Relaxed crystal structures

EuAuIn (Pnma), relaxed in PBE:
{"group": "Pnma", "cell": {"a": 7.582, "b": 4.751, "c": 8.535}, "sites": [["Eu", "4c", 0.0238, 0.25, 0.1874], ["Au", "4c", 0.2736, 0.25, 0.8868], ["In", "4c", 0.1608, 0.25, 0.5669]]}

Eu2Pt2In (C2/c), relaxed in PBE:
{"group": "C2/c", "cell": {"a": 10.279, "b": 5.829, "c": 8.333, "beta": 104.52}, "sites": [["Eu", "8f", 0.3522, 0.1491, 0.3516], ["Pt", "8f", 0.1371, 0.1379, 0.0018], ["In", "4e", 0, 0.1545, 0.25]]}

EuPt2In (P63/mmc), relaxed in PBE:
{"group": "P6_3/mmc", "cell": {"a": 4.637, "c": 9.301}, "sites": [["Eu", "2c", "1/3", "2/3", 0.25], ["In", "2a", 0, 0, 0], ["Pt", "4f", "1/3", "2/3", 0.5861]]}

EuPt3In (R-3m), relaxed in PBE:
{"group": "R-3m", "cell": {"a": 5.868, "c": 20.323}, "sites": [["Pt", "18h", 0.4997, 0.5003, 0.1091], ["Eu", "6c", 0, 0, 0.0959], ["In", "6c", 0, 0, 0.3323]]}

Eu3Pt4In2 (C2/c), relaxed in PBE:
{"group": "I2/a", "cell": {"a": 13.809, "b": 8.228, "c": 7.315, "beta": 91.01}, "sites": [["Eu", "4e", 0.25, 0.3061, 0], ["Eu", "8f", 0.8974, 0.1918, 0.5112], ["In", "8f", 0.9223, 0.9222, 0.1618], ["Pt", "8f", 0.9179, 0.8907, 0.7794], ["Pt", "8f", 0.2499, 0.9191, 0.205]]}

EuPt2In (Pnma), relaxed in PBE:
{"group": "Pnma", "cell": {"a": 7.306, "b": 7.044, "c": 7.002}, "sites": [["Eu", "4c", 0.0133, 0.25, 0.6805], ["Pt", "8d", 0.1858, 0.0526, 0.0504], ["In", "4c", 0.3729, 0.25, 0.3207]]}

EuAu2In (Fm-3m), relaxed in PBE:
{"group": "Fm-3m", "cell": {"a": 7.182}, "sites": [["Eu", "4a", 0, 0, 0], ["In", "4b", 0.5, 0.5, 0.5], ["Au", "8c", 0.25, 0.25, 0.25]]}

EuPt2In (Cmc21), relaxed in PBE:
{"group": "Cmc2_1", "cell": {"a": 4.509, "b": 10.298, "c": 7.39}, "sites": [["Eu", "4a", 0, 0.4269, 0.26], ["Pt", "4a", 0, 0.7165, 0.2686], ["In", "4a", 0, 0.1342, 0.0811], ["Pt", "4a", 0, 0.1196, 0.4645]]}

Eu5Au11In4 (I4/m), relaxed in PBE:
{"group": "I4/m", "cell": {"a": 11.364, "c": 7.169}, "sites": [["Au", "2a", 0, 0, 0], ["In", "8h", 0.1916, 0.412, 0], ["Eu", "2b", 0, 0, 0.5], ["Eu", "8h", 0.2313, 0.4257, 0.5], ["Au", "4d", 0, 0.5, 0.25], ["Au", "16i", 0.1202, 0.2173, 0.2888]]}

Eu5Au11In4 (I4), relaxed in PBE:
{"group": "I4", "cell": {"a": 11.283, "c": 7.308}, "sites": [["Au", "2a", 0, 0, 0.035], ["In", "8c", 0.1904, 0.4146, -0.082], ["Eu", "2a", 0, 0, 0.4657], ["Eu", "8c", 0.2383, 0.43, 0.4084], ["Au", "4b", 0, 0.5, 0.1603], ["Au", "8c", 0.1176, 0.2117, 0.2136], ["Au", "8c", 0.1285, 0.2278, 0.6266]]}
